Relaxed surfaces of Rb2Mg7Mo12O32 (P-3m1)

Miller indices refer to the conventional cell with roughly a = 5.8 Å, c = 22.1 Å. A slab's termination, or an adsorbate's site, needn't be the most stable one. Unless it was free, the lattice is the bulk crystal's, which may come from another functional.

A (0001) slab (7 Mg, 12 Mo, 32 O and 2 Rb atoms), relaxed in r2SCAN:
53
Lattice="5.7856 0 0 -2.8928 5.0105 0 0 0 37.5858" pbc="T T F"
Rb 0 3.34 8.114
O 0 1.615 10.017
O -1.494 4.203 10.017
O 1.494 4.203 10.017
O 2.893 1.67 10.191
Mo 1.268 0.732 11.183
Mo 4.517 0.732 11.183
Mo 2.893 3.546 11.183
O 2.893 0.142 12.368
O 1.569 2.434 12.368
O 4.217 2.434 12.368
O 0 0 12.651
Mg 0 3.34 12.993
Mg 2.893 1.67 13.789
Mg 0 0 14.599
O 0 3.34 14.952
O 1.573 0.908 15.208
O 4.212 0.908 15.208
O 2.893 3.194 15.208
Mo -1.276 2.604 16.409
Mo 1.276 2.604 16.409
Mo 0 4.814 16.409
O 2.893 1.67 17.347
O 0 1.656 17.538
O -1.459 4.183 17.538
O 1.459 4.183 17.538
Mg 0 0 18.793
O 1.434 0.828 20.047
O 4.352 0.828 20.047
O 2.893 3.355 20.047
O 0 3.34 20.238
Mo 2.893 0.197 21.177
Mo 1.617 2.407 21.177
Mo 4.169 2.407 21.177
O 0 1.817 22.378
O -1.319 4.102 22.378
O 1.319 4.102 22.378
O 2.893 1.67 22.634
Mg 0 0 22.986
Mg 0 3.34 23.797
Mg 2.893 1.67 24.592
O 0 0 24.934
O -1.324 2.576 25.218
O 1.324 2.576 25.218
O 0 4.869 25.218
Mo 0 1.464 26.403
Mo -1.625 4.278 26.403
Mo 1.625 4.278 26.403
O 0 3.34 27.395
O 1.398 0.807 27.569
O 4.387 0.807 27.569
O 2.893 3.396 27.569
Rb 2.893 1.67 29.471

A (01-13) slab (21 Mg, 36 Mo, 96 O and 6 Rb atoms), relaxed in r2SCAN with the first 53 atoms held:
159
Lattice="5.7856 0 0 -2.8928 26.742 0 0 0 28.1364" pbc="T T F"
Mg 2.893 6.279 12.094
Mg 2.893 23.279 12.657
Mo 0 4.675 12.946
O 1.324 9.495 12.853
O 4.461 9.495 12.853
Mg 0 7.892 13.017
O 1.396 12.44 12.991
O 4.39 12.44 12.991
O 1.459 3.387 13.059
O 4.327 3.387 13.059
Mo 0 11.102 13.11
O 1.319 6.29 13.185
O 4.466 6.29 13.185
Rb 2.893 15.897 13.636
Mo -1.276 26.125 13.633
Mo 1.276 26.125 13.633
O 0 18.708 13.744
O 2.893 0.85 13.782
O 0 21.353 13.796
O 2.893 21.666 13.753
O 0 24.507 13.842
O 2.893 24.8 13.82
O 0 0.685 13.877
O 2.893 18.576 13.905
Mg 2.893 9.488 13.952
Mo -1.629 20.043 13.974
Mo 1.629 20.043 13.974
Mg 2.893 2.816 14.448
Mo -1.264 12.332 14.921
Mo 1.264 12.332 14.921
Mg 0 22.886 14.943
O 0 4.948 15.018
O 0 13.799 14.99
O 2.893 4.783 15.113
O 0 7.574 15.075
O 2.893 7.868 15.053
O 0 10.708 15.142
O 2.893 11.022 15.1
O 2.893 13.667 15.151
Mo 1.617 6.25 15.262
Mo 4.169 6.25 15.262
Rb 0 16.478 15.26
O -1.574 26.085 15.71
O 1.574 26.085 15.71
O 1.459 2.246 15.836
O 4.327 2.246 15.836
Mo 2.893 21.273 15.785
Mo 0 0.957 15.949
O -1.497 19.934 15.904
O 1.497 19.934 15.904
Mg 2.893 24.482 15.878
O -1.568 22.88 16.042
O 1.568 22.88 16.042
Rb 0.002 11.526 8.285
O 1.364 0.786 8.748
Mg 0.003 2.28 8.652
O 4.431 0.779 8.756
O 1.649 6.575 8.751
O 4.138 6.575 8.75
O 1.503 9.417 8.814
O 4.282 9.418 8.814
Mg 2.893 5.022 8.909
O -0.012 16.129 8.91
Mo 2.898 1.641 9.117
O 1.57 3.397 9.07
O 4.219 3.394 9.069
Mo 2.893 8.055 9.081
O 2.845 21.689 9.33
O 2.892 16.059 9.527
O 0.052 18.816 9.488
O 2.948 24.782 9.512
Mg 1.489 20.296 9.646
Mg 0 6.665 9.656
Mo -1.36 17.298 9.734
O 2.728 18.584 9.685
O 0.135 21.852 9.675
Mo -1.657 23.205 9.666
Mo 1.698 23.264 9.698
Mo 1.29 17.191 9.833
O 0.004 24.522 9.768
Mg -2.882 26.656 10.26
O 2.892 10.936 10.735
Mo 1.621 9.47 10.759
Mo 4.164 9.47 10.759
O 0.002 1.983 10.859
O 0.001 5.075 10.92
O 0 10.84 10.943
O 2.894 2.14 10.992
O 2.894 4.746 10.955
O 0 8.152 10.954
Rb 2.917 13.564 11
Mo 1.281 3.481 11.129
Mo 4.506 3.481 11.129
O 2.893 7.864 11.065
Mo -0.048 18.475 11.564
O -1.288 23.219 11.626
O 1.296 23.234 11.637
O 1.395 17.029 11.727
O -1.527 17.105 11.658
Mg -0.068 21.591 11.733
O -1.461 26.16 11.669
O 1.465 26.154 11.666
Mg 2.882 18.638 11.769
O 1.377 19.987 11.769
Mo -0.001 24.883 11.815
O -1.404 19.968 11.897
Mg -0.001 9.119 16.174
Mg 0 26.146 16.786
O 1.521 12.341 17.023
O 4.265 12.341 17.023
Mo 2.893 7.465 17.078
O -1.549 15.472 17.094
O 1.549 15.471 17.094
O 1.424 6.205 17.212
O 4.361 6.205 17.212
O 1.584 9.113 17.249
O 4.201 9.113 17.249
Mg 2.893 10.855 17.257
Mo 2.893 13.951 17.266
Mo 1.248 2.216 17.797
Mo 4.54 2.217 17.799
O 0.001 3.701 17.847
O 2.893 3.673 17.793
O 0 24.532 17.823
O 2.892 0.943 17.873
Rb -0.007 18.794 17.942
O 2.892 21.532 17.914
O 2.893 24.234 17.931
O 0.001 0.601 18.003
O 0 21.458 18.125
Mo -1.27 22.921 18.139
Mo 1.27 22.921 18.139
Mg 0 12.297 18.295
Mg -0.002 5.595 18.732
Mo -1.548 15.176 18.922
Mo 1.548 15.176 18.922
O 2.893 7.763 19.117
Mo 1.23 9.066 19.163
Mo 4.555 9.067 19.163
O 0 16.414 19.16
Mg 2.893 25.746 19.223
O 2.892 10.286 19.263
O -0.001 10.643 19.336
O 2.893 13.658 19.289
O 0 13.951 19.31
O -0.001 7.537 19.407
Mo 2.89 3.915 19.601
O 2.893 16.385 19.628
O 1.644 2.269 19.745
O 4.146 2.266 19.741
Mo 0 24.336 19.809
Mg 2.894 0.617 19.924
O 1.531 4.935 19.981
O 4.255 4.926 19.986
O -1.389 22.952 20.069
O 1.389 22.953 20.069
O -1.242 25.799 20.119
O 1.242 25.798 20.119
Rb 2.892 20.818 20.608

A (01-13) slab (21 Mg, 36 Mo, 96 O and 6 Rb atoms), relaxed in r2SCAN with the first 53 atoms held:
159
Lattice="5.7856 0 0 -2.8928 26.742 0 0 0 27.8587" pbc="T T F"
Mo 1.264 6.699 12.094
Mo 4.522 6.699 12.094
Mg 0 17.254 12.116
O 0 1.942 12.248
O 2.893 2.235 12.226
O 0 8.166 12.163
O 2.893 26.057 12.191
O 0 5.076 12.315
O 2.893 5.389 12.273
O 2.893 8.034 12.324
O 0 25.892 12.286
Mo 1.617 0.617 12.435
Mo 4.169 0.617 12.435
Rb 0 10.845 12.433
O -1.574 20.452 12.883
O 1.574 20.452 12.883
Mo 2.893 15.641 12.958
O -1.434 23.355 13.009
O 1.434 23.355 13.009
O -1.497 14.302 13.077
O 1.497 14.302 13.077
Mg 2.893 18.85 13.051
Mo 2.893 22.067 13.122
O -1.568 17.247 13.215
O 1.568 17.247 13.215
Mg 0 3.463 13.411
Mg 0 20.463 13.974
O 1.568 6.678 14.17
O 4.217 6.678 14.17
Mo 2.893 1.859 14.263
Mg 2.893 5.076 14.334
O 1.497 9.624 14.308
O 4.289 9.624 14.308
O 1.434 0.571 14.376
O 4.352 0.571 14.376
Mo 2.893 8.285 14.427
O 1.574 3.474 14.502
O 4.212 3.474 14.502
Mo -1.617 23.309 14.95
Mo 1.617 23.309 14.95
Rb 0 13.08 14.953
O 2.893 15.891 15.062
O 2.893 18.537 15.113
O 0 18.85 15.07
O 0 21.984 15.137
O 2.893 24.775 15.099
O 0 15.759 15.222
O 2.893 21.69 15.159
O 0 24.61 15.194
Mg 0 6.672 15.269
Mo -1.264 17.226 15.291
Mo 1.264 17.226 15.291
Mg 0 0 15.765
O 2.893 5.211 7.54
O 2.893 23.411 7.708
Rb 2.893 7.713 7.904
O 2.893 2.239 8.023
O 0 25.751 8.009
O 0 2.592 8.115
O 2.893 26.033 8.079
Mo 1.664 3.812 8.152
Mo 4.121 3.812 8.152
O 0 5.166 8.19
O 0 23.354 8.329
O 1.468 11.79 8.463
O 4.318 11.79 8.463
Mo -1.532 24.52 8.455
Mo 1.532 24.52 8.455
Mg 2.893 13.181 8.7
O -1.241 17.556 8.78
O 1.241 17.556 8.78
Mg 0 16.025 8.925
O -1.417 20.415 8.89
O 1.417 20.415 8.89
Mo 0 12.629 9.039
Mg 2.893 0.623 9.077
O -1.326 14.345 9.1
O 1.326 14.345 9.1
Mo 0 19.064 9.098
Mg 2.893 17.678 9.656
Mg 0 2.13 10.114
O 1.307 3.865 10.077
O 4.478 3.865 10.077
Mo 2.893 25.778 10.12
O 1.422 6.812 10.153
O 4.364 6.812 10.153
Mo 0 5.502 10.272
O -1.465 24.395 10.331
O 1.465 24.395 10.331
O 1.378 0.648 10.356
O 4.408 0.648 10.356
Rb 2.893 10.106 10.432
Mo -1.286 20.452 10.769
Mo 1.286 20.452 10.769
O 2.893 12.946 10.906
O 2.893 16.054 10.938
O 0 21.916 10.947
O 0 13.087 10.981
O 0 15.704 10.993
O 2.893 19.111 11.011
Mo 1.616 14.455 11.146
Mo 4.169 14.455 11.146
O 0 18.85 11.089
O 2.893 21.787 11.06
Mg 2.893 3.84 11.16
Mg 0 23.837 11.633
Mo 1.614 9.469 16.238
Mo 4.172 9.469 16.238
Mg 2.893 20.087 16.201
O 0 5.111 16.311
O 0 2.03 16.442
O 2.893 4.814 16.408
O 2.893 7.866 16.447
O 0 8.193 16.412
O 0 10.806 16.405
O 2.893 2.168 16.524
O 2.893 10.973 16.488
Mo 1.266 3.51 16.555
Mo 4.52 3.51 16.555
Rb 2.893 13.828 16.924
Mo 0 18.413 17.111
O -1.365 23.26 17.066
O 1.365 23.26 17.066
O -1.431 26.252 17.117
O 1.431 26.252 17.117
O -1.421 17.108 17.235
O 1.421 17.108 17.235
O -1.317 20.051 17.317
O 1.317 20.051 17.317
Mg 0 21.747 17.254
Mo 0 24.806 17.275
Mg 2.893 6.333 17.686
Mo 0 4.895 18.292
O 1.344 9.553 18.285
O 4.442 9.553 18.285
Mg 2.893 23.196 18.302
Mg 0 7.967 18.448
Mo 0 11.316 18.372
O 1.41 3.49 18.517
O 4.376 3.49 18.517
Mg 2.893 2.245 18.614
O 1.239 6.334 18.602
O 4.547 6.334 18.602
Mg 2.893 10.75 18.681
O 1.478 12.132 18.942
O 4.308 12.132 18.942
Mo -1.363 26.032 18.954
Mo 1.363 26.032 18.954
O 0 0.522 19.191
O 0 18.737 19.21
Mo -1.662 20.076 19.242
Mo 1.662 20.076 19.242
O 0 21.303 19.282
O 0 24.534 19.319
O 2.893 21.644 19.425
O 2.893 24.816 19.364
Rb 2.893 16.183 19.452
O 2.893 0.593 19.582
O 2.893 18.679 19.863

A (01-12) slab (21 Mg, 36 Mo, 96 O and 6 Rb atoms), relaxed in r2SCAN with the first 53 atoms held:
159
Lattice="5.7856 0 0 0 24.2819 0 0 0 29.3004" pbc="T T F"
O 2.893 7.658 12.526
O 0 7.974 12.537
O 2.893 15.778 12.514
Mo 1.629 9.295 12.585
Mo 4.157 9.295 12.585
O 0 15.621 12.649
O 2.893 10.729 12.904
O 0 10.572 13.039
Mo 1.264 17.054 12.968
Mo 4.522 17.054 12.968
O 2.893 18.376 13.016
O 0 18.692 13.027
Mg 2.893 5.882 13.331
Rb 2.893 13.323 13.626
O 2.893 21.475 13.6
O 0 21.769 13.628
Mo 1.617 23.106 13.67
Mo 4.169 23.106 13.67
O 1.459 2.867 13.788
O 4.327 2.867 13.788
Mo 0 4.156 13.896
O 0 0.065 14.132
O 2.893 0.244 14.067
O 1.319 5.706 14.408
O 4.466 5.706 14.408
Mg 2.893 19.691 14.408
Mg 0 7.313 14.515
O 1.324 8.92 14.627
O 4.461 8.92 14.627
O 1.396 16.618 14.851
O 4.39 16.618 14.851
Mo 0 17.958 14.962
Mg 2.893 2.068 15.059
Mo 0 10.46 15.155
O 1.396 11.799 15.266
O 4.39 11.799 15.266
O 1.324 19.497 15.49
O 4.461 19.497 15.49
Mg 0 21.104 15.602
Mg 2.893 8.726 15.709
O 1.319 22.712 15.709
O 4.466 22.712 15.709
O 2.893 3.892 16.05
O 0 4.071 15.985
Mo 0 24.262 16.221
O 1.459 1.268 16.329
O 4.327 1.268 16.329
Mo 1.617 5.312 16.447
Mo 4.169 5.312 16.447
O 0 6.649 16.489
O 2.893 6.942 16.517
Rb 2.893 15.095 16.491
Mg 2.893 22.536 16.787
Rb 0 11.035 7.644
O 0 5.316 7.847
O 2.893 13.682 7.83
O 0 8.371 7.876
O 2.893 5.702 7.969
Mo 1.231 6.903 8.229
Mo 4.555 6.903 8.229
O 0 13.591 8.329
O 2.893 8.239 8.44
O 0 16.089 8.401
O 2.893 16.385 8.44
Mo 1.555 14.834 8.651
Mo 4.231 14.834 8.651
Mg 0 3.594 8.762
O 0 19.443 8.905
O 2.893 19.789 9.042
O 1.427 0.939 9.132
O 4.359 0.939 9.132
Mo 1.23 20.969 9.343
Mo 4.556 20.969 9.343
O 0 22.519 9.364
Mo 2.893 1.768 9.607
Mg 0 17.614 9.629
O 2.893 22.26 9.611
O 1.552 3.537 9.888
O 4.233 3.537 9.888
Mg 2.893 5.04 9.905
O 1.591 6.742 10.131
O 4.195 6.742 10.131
Mg 0 0.013 10.374
O 1.543 14.368 10.439
O 4.243 14.368 10.439
Mo 2.893 15.858 10.432
Mo 2.893 8.385 10.587
O 1.471 9.667 10.662
O 4.315 9.667 10.662
O 1.52 17.41 10.888
O 4.265 17.41 10.888
Mg 2.893 18.901 10.929
Rb 0 12.264 10.972
Mg 0 6.637 11.192
O 1.587 20.628 11.228
O 4.198 20.628 11.228
O 0 1.799 11.524
O 2.893 1.944 11.531
Mo 2.893 22.215 11.67
O 1.426 23.489 11.754
O 4.36 23.489 11.754
Mo 1.261 3.238 11.893
Mo 4.524 3.238 11.893
O 2.893 4.556 11.937
O 0 4.859 11.951
Mg 0 20.427 12.279
O 0 9.727 17.058
O 2.893 10.042 17.071
O 0 17.847 17.139
Mo 1.256 11.349 17.167
Mo 4.529 11.349 17.167
O 2.893 17.692 17.302
Mo 1.613 19.124 17.545
Mo 4.172 19.124 17.545
O 2.893 20.771 17.513
O 0 12.788 17.567
O 0 20.479 17.606
O 2.893 12.626 17.743
Mg 0 7.996 17.837
O 0 23.526 18.145
Mo 1.281 0.849 18.219
Mo 4.504 0.849 18.219
O 2.893 23.828 18.183
O 1.426 4.943 18.377
O 4.359 4.943 18.377
Mo 2.893 6.225 18.454
O 2.893 2.125 18.589
O 0 2.276 18.741
O 1.592 7.811 18.862
O 4.193 7.811 18.862
Mg 2.893 9.443 19.089
O 1.531 10.888 19.134
O 4.254 10.888 19.134
Mg 0 21.799 19.057
Rb 0 14.994 19.365
Mo 2.893 20.218 19.424
O 1.503 18.85 19.488
O 4.283 18.85 19.488
Mg 0 4.28 19.73
Mo 2.893 12.412 19.778
O 1.613 21.62 20.095
O 4.173 21.62 20.095
Mg 2.893 23.225 20.135
O 1.557 0.562 20.257
O 4.229 0.562 20.257
Mg 0 11.192 20.409
Mo 2.893 2.322 20.538
O 2.893 6.279 20.522
O 1.439 12.82 20.712
O 4.347 12.82 20.712
Mg 0 1.626 20.84
O 0 6.042 20.769
Mo 1.225 7.604 20.777
Mo 4.561 7.604 20.777
O 1.355 3.116 21.011
O 4.431 3.116 21.011
O 2.893 8.782 21.045
O 0 9.179 21.145
Rb 0 19.727 21.57

A (01-12) slab (21 Mg, 36 Mo, 96 O and 6 Rb atoms), relaxed in r2SCAN:
159
Lattice="5.7856 0 0 0 24.2819 0 0 0 30.0931" pbc="T T F"
O 0 8.041 7.606
O 0 4.983 7.771
O 2.893 5.381 7.861
Mo 1.23 6.59 8.046
Mo 4.555 6.59 8.046
O 2.893 7.953 8.2
Rb 0 10.526 8.301
Mg 0 3.288 8.753
O 0 19.124 9.137
O 1.422 0.749 9.175
O 4.364 0.749 9.175
O 2.893 19.518 9.254
Mo 1.224 20.702 9.493
Mo 4.562 20.702 9.493
O 0 22.256 9.464
O 1.434 15.571 9.639
O 4.352 15.571 9.639
Mo 2.893 1.576 9.659
O 2.893 22.021 9.718
Mg 2.893 4.834 9.83
O 1.554 3.337 9.882
O 4.231 3.337 9.882
Mg 0 17.169 9.93
O 1.59 6.542 9.962
O 4.195 6.542 9.962
Mo 2.893 8.195 10.33
O 1.472 9.49 10.332
O 4.314 9.49 10.332
Mg 0 24.106 10.415
Mo 2.893 15.969 10.573
Mg 0 6.474 11.031
Rb 0 13.483 11.041
O 1.512 17.499 11.239
O 4.273 17.499 11.239
Mg 2.893 18.919 11.24
O 1.583 20.527 11.409
O 4.203 20.527 11.409
O 0 1.669 11.569
O 2.893 1.808 11.578
Mo 2.893 22.117 11.783
O 1.424 23.389 11.821
O 4.362 23.389 11.821
Mo 1.259 3.118 11.898
Mo 4.527 3.118 11.898
O 2.893 4.435 11.88
O 0 4.742 11.891
O 2.893 7.584 12.299
O 0 7.893 12.291
Mo 1.629 9.234 12.28
Mo 4.157 9.234 12.28
O 2.893 10.686 12.478
Mg 0 20.362 12.457
O 2.893 15.822 12.637
O 0 10.552 12.671
O 0 15.622 12.818
Mg 2.893 5.839 13.189
Mo 1.256 17.071 13.197
Mo 4.529 17.071 13.197
O 2.893 18.378 13.299
Rb 2.893 13.277 13.399
O 0 18.688 13.361
O 2.893 21.446 13.741
O 1.449 2.828 13.815
O 4.336 2.828 13.815
O 0 21.739 13.773
Mo 1.615 23.075 13.754
Mo 4.171 23.075 13.754
Mo 0 4.118 13.868
O 2.893 0.222 14.107
O 0 0.045 14.159
O 1.323 5.688 14.287
O 4.462 5.688 14.287
Mg 0 7.322 14.307
O 1.329 8.926 14.315
O 4.456 8.926 14.315
Mg 2.893 19.69 14.675
Mo 0 10.512 14.843
Mg 2.893 2.068 15.047
O 1.405 11.808 14.992
O 4.381 11.808 14.992
O 1.405 16.61 15.102
O 4.381 16.61 15.102
Mo 0 17.905 15.25
Mg 2.893 8.728 15.418
O 1.329 19.492 15.778
O 4.456 19.492 15.778
Mg 0 21.095 15.786
O 1.323 22.73 15.806
O 4.462 22.73 15.806
O 0 4.09 15.934
O 2.893 3.913 15.987
Mo 0 0.018 16.226
O 1.449 1.308 16.278
O 4.336 1.308 16.278
Mo 1.615 5.342 16.339
Mo 4.171 5.342 16.339
O 0 6.678 16.32
O 2.893 6.971 16.352
O 0 9.729 16.732
Rb 2.893 15.14 16.694
O 2.893 10.039 16.794
Mo 1.256 11.347 16.896
Mo 4.529 11.347 16.896
Mg 2.893 22.579 16.904
O 0 12.796 17.275
O 0 17.866 17.422
O 2.893 12.595 17.456
Mg 0 8.056 17.636
O 2.893 17.732 17.615
Mo 1.629 19.183 17.814
Mo 4.157 19.183 17.814
O 0 20.524 17.802
O 2.893 20.833 17.794
Mo 1.259 1.018 18.196
Mo 4.527 1.018 18.196
O 0 23.675 18.202
O 2.893 23.983 18.213
O 1.424 5.028 18.272
O 4.362 5.028 18.272
Mo 2.893 6.3 18.31
O 2.893 2.328 18.515
O 0 2.467 18.524
O 1.583 7.891 18.684
O 4.203 7.891 18.684
Mg 2.893 9.499 18.853
O 1.512 10.918 18.854
O 4.273 10.918 18.854
Rb 0 14.934 19.052
Mg 0 21.944 19.062
Mo 2.893 12.448 19.52
Mg 0 4.311 19.678
O 1.472 18.928 19.761
O 4.314 18.928 19.761
Mo 2.893 20.222 19.763
O 1.59 21.875 20.131
O 4.195 21.875 20.131
O 1.554 0.798 20.211
O 4.231 0.798 20.211
Mg 0 11.248 20.163
Mg 2.893 23.583 20.263
Mo 2.893 2.56 20.434
O 2.893 6.397 20.375
O 1.434 12.846 20.454
O 4.352 12.846 20.454
O 0 6.161 20.629
Mo 1.224 7.716 20.6
Mo 4.562 7.716 20.6
O 2.893 8.899 20.839
O 1.422 3.386 20.918
O 4.364 3.386 20.918
O 0 9.293 20.956
Mg 0 0.848 21.34
Rb 0 17.891 21.792
O 2.893 20.465 21.893
Mo 1.23 21.827 22.047
Mo 4.555 21.827 22.047
O 2.893 23.036 22.232
O 0 23.434 22.322
O 0 20.376 22.487

A (01-12) slab (35 Mg, 60 Mo, 160 O and 10 Rb atoms), relaxed in r2SCAN:
265
Lattice="5.7856 0 0 0 24.2819 0 0 0 39.2209" pbc="T T F"
O 0 7.874 7.639
O 0 4.836 7.964
O 2.893 5.26 8.017
Mo 1.224 6.452 8.178
Mo 4.561 6.452 8.178
O 2.893 7.842 8.305
Rb 0 10.351 8.352
Mg 0 2.947 8.915
O 0 19.308 8.985
O 1.361 1.04 9.093
O 4.424 1.04 9.093
O 2.893 19.698 9.104
O 1.437 15.738 9.34
O 4.349 15.738 9.34
Mo 1.225 20.876 9.381
Mo 4.561 20.876 9.381
O 0 22.434 9.388
O 2.893 22.192 9.639
Mo 2.893 1.707 9.725
Mg 0 17.33 9.693
O 1.555 3.385 10.047
O 4.231 3.385 10.047
Mg 2.893 4.843 10.015
O 1.587 6.509 10.089
O 4.199 6.509 10.089
Mo 2.893 16.082 10.301
Mo 2.893 8.155 10.44
O 1.473 9.455 10.445
O 4.313 9.455 10.445
Mg 0 24.229 10.393
Rb 0 13.697 10.645
O 1.52 17.585 11.015
O 4.266 17.585 11.015
Mg 2.893 19.021 11.063
Mg 0 6.436 11.16
O 1.585 20.634 11.288
O 4.201 20.634 11.288
O 0 1.681 11.637
O 2.893 1.812 11.665
Mo 2.893 22.222 11.716
O 1.424 23.486 11.783
O 4.362 23.486 11.783
Mo 1.263 3.115 12.037
Mo 4.522 3.115 12.037
O 2.893 4.43 12.046
O 0 4.732 12.048
Mg 0 20.443 12.331
O 2.893 7.552 12.407
O 0 7.862 12.417
Mo 1.627 9.197 12.394
Mo 4.158 9.197 12.394
O 2.893 15.842 12.371
O 0 15.659 12.55
O 2.893 10.644 12.601
O 0 10.501 12.809
Mo 1.258 17.098 12.959
Mo 4.527 17.098 12.959
O 2.893 18.403 13.095
O 0 18.714 13.13
Mg 2.893 5.832 13.34
Rb 2.893 13.244 13.341
O 2.893 21.494 13.643
O 0 21.787 13.679
Mo 1.613 23.121 13.719
Mo 4.172 23.121 13.719
O 1.448 2.8 13.951
O 4.338 2.8 13.951
Mo 0 4.093 14.005
O 2.893 0.25 14.134
O 0 0.07 14.189
O 1.316 5.674 14.41
O 4.469 5.674 14.41
Mg 0 7.293 14.441
O 1.335 8.897 14.447
O 4.451 8.897 14.447
Mg 2.893 19.7 14.487
O 1.396 16.601 14.856
O 4.39 16.601 14.856
Mo 0 10.453 14.974
Mo 0 17.92 15.01
O 1.409 11.771 15.103
O 4.377 11.771 15.103
Mg 2.893 2.046 15.183
Mg 2.893 8.715 15.566
O 1.325 19.489 15.564
O 4.461 19.489 15.564
Mg 0 21.081 15.667
O 1.325 22.697 15.748
O 4.461 22.697 15.748
O 2.893 3.901 16.094
O 0 4.071 16.067
Mo 0 24.229 16.275
O 1.456 1.237 16.394
O 4.329 1.237 16.394
O 0 6.664 16.449
Rb 2.893 15.048 16.399
Mo 1.616 5.328 16.456
Mo 4.169 5.328 16.456
O 2.893 6.961 16.469
Mg 2.893 22.51 16.838
O 0 9.711 16.908
O 2.893 10.025 16.965
Mo 1.263 11.348 16.992
Mo 4.522 11.348 16.992
O 0 17.846 17.14
O 0 12.783 17.308
O 2.893 17.676 17.295
O 2.893 12.612 17.477
Mo 1.631 19.116 17.603
Mo 4.154 19.116 17.603
O 0 20.441 17.653
O 2.893 20.757 17.672
Mg 0 7.994 17.819
Rb 0 15.378 18.118
O 0 23.5 18.218
O 2.893 23.801 18.249
Mo 1.274 0.849 18.286
Mo 4.512 0.849 18.286
O 1.438 4.966 18.353
O 4.348 4.966 18.353
Mo 2.893 6.265 18.431
O 2.893 2.093 18.719
O 0 2.275 18.67
O 1.57 7.812 18.901
O 4.216 7.812 18.901
Mg 2.893 9.411 18.972
O 1.56 10.988 19.053
O 4.225 10.988 19.053
Mg 0 21.728 19.068
O 1.496 18.699 19.496
O 4.289 18.699 19.496
Mg 0 4.136 19.61
Mo 2.893 12.524 19.608
Mo 2.893 20.029 19.613
O 1.496 13.855 19.725
O 4.289 13.855 19.725
Mg 0 10.825 20.153
O 1.56 21.565 20.168
O 4.225 21.565 20.168
Mg 2.893 23.142 20.249
O 1.57 0.459 20.32
O 4.216 0.459 20.32
O 2.893 6.178 20.501
O 0 5.996 20.551
Mo 2.893 2.006 20.79
O 1.438 3.305 20.868
O 4.348 3.305 20.868
Mo 1.274 7.422 20.935
Mo 4.512 7.422 20.935
O 2.893 8.752 20.972
O 0 9.053 21.003
Rb 0 17.175 21.103
Mg 0 0.277 21.402
O 2.893 11.796 21.549
O 0 12.112 21.568
Mo 1.631 13.437 21.618
Mo 4.154 13.437 21.618
O 2.893 19.941 21.744
O 2.893 14.877 21.926
O 0 19.77 21.913
O 0 14.707 22.081
Mo 1.263 21.205 22.229
Mo 4.522 21.205 22.229
O 2.893 22.529 22.256
O 0 22.842 22.313
Mg 2.893 10.043 22.383
O 2.893 1.311 22.752
O 0 1.607 22.772
Mo 1.616 2.943 22.765
Mo 4.169 2.943 22.765
O 1.456 7.035 22.827
O 4.329 7.035 22.827
Rb 2.893 17.505 22.822
Mo 0 8.324 22.946
O 2.893 4.37 23.127
O 0 4.2 23.154
O 1.325 9.856 23.473
O 4.461 9.856 23.473
Mg 0 11.473 23.554
O 1.325 13.064 23.657
O 4.461 13.064 23.657
Mg 2.893 23.838 23.655
Mg 2.893 6.225 24.038
O 1.409 20.782 24.118
O 4.377 20.782 24.118
Mo 0 14.633 24.211
Mo 0 22.1 24.247
O 1.396 15.952 24.364
O 4.39 15.952 24.364
Mg 2.893 12.853 24.734
Mg 0 0.979 24.78
O 1.316 2.598 24.811
O 4.469 2.598 24.811
O 1.335 23.656 24.774
O 4.451 23.656 24.774
O 0 8.201 25.032
O 2.893 8.021 25.087
Mo 0 4.178 25.216
O 1.448 5.471 25.27
O 4.338 5.471 25.27
Mo 1.613 9.432 25.502
Mo 4.172 9.432 25.502
O 0 10.766 25.542
O 2.893 11.059 25.578
Mg 2.893 2.439 25.881
Rb 2.893 19.309 25.88
O 0 13.839 26.091
O 2.893 14.151 26.126
Mo 1.258 15.455 26.262
Mo 4.527 15.455 26.262
O 0 22.052 26.412
O 2.893 21.909 26.62
O 0 16.894 26.671
O 0 0.409 26.804
O 2.893 0.719 26.814
O 2.893 16.711 26.85
Mo 1.627 23.356 26.827
Mo 4.158 23.356 26.827
Mg 0 12.11 26.89
O 0 3.539 27.173
O 2.893 3.842 27.175
Mo 1.263 5.156 27.184
Mo 4.522 5.156 27.184
O 1.424 9.067 27.438
O 4.362 9.067 27.438
Mo 2.893 10.331 27.505
O 2.893 6.46 27.556
O 0 6.59 27.584
O 1.585 11.919 27.933
O 4.201 11.919 27.933
Mg 0 1.836 28.061
Mg 2.893 13.532 28.158
O 1.52 14.968 28.206
O 4.266 14.968 28.206
Rb 0 18.856 28.576
Mo 2.893 0.117 28.78
Mg 0 8.324 28.828
O 1.473 23.098 28.776
O 4.313 23.098 28.776
Mo 2.893 16.471 28.92
O 1.587 1.763 29.132
O 4.199 1.763 29.132
Mg 2.893 3.428 29.206
O 1.555 4.886 29.174
O 4.231 4.886 29.174
Mo 2.893 6.565 29.496
Mg 0 15.223 29.528
O 2.893 10.361 29.582
O 0 10.119 29.832
Mo 1.225 11.677 29.84
Mo 4.561 11.677 29.84
O 1.437 16.815 29.881
O 4.349 16.815 29.881
O 1.361 7.231 30.128
O 4.424 7.231 30.128
O 2.893 12.855 30.117
O 0 13.245 30.236
Mg 0 5.324 30.306
O 2.893 0.429 30.916
Rb 0 22.202 30.869
Mo 1.224 1.819 31.043
Mo 4.561 1.819 31.043
O 2.893 3.012 31.203
O 0 3.435 31.257
O 0 0.397 31.582
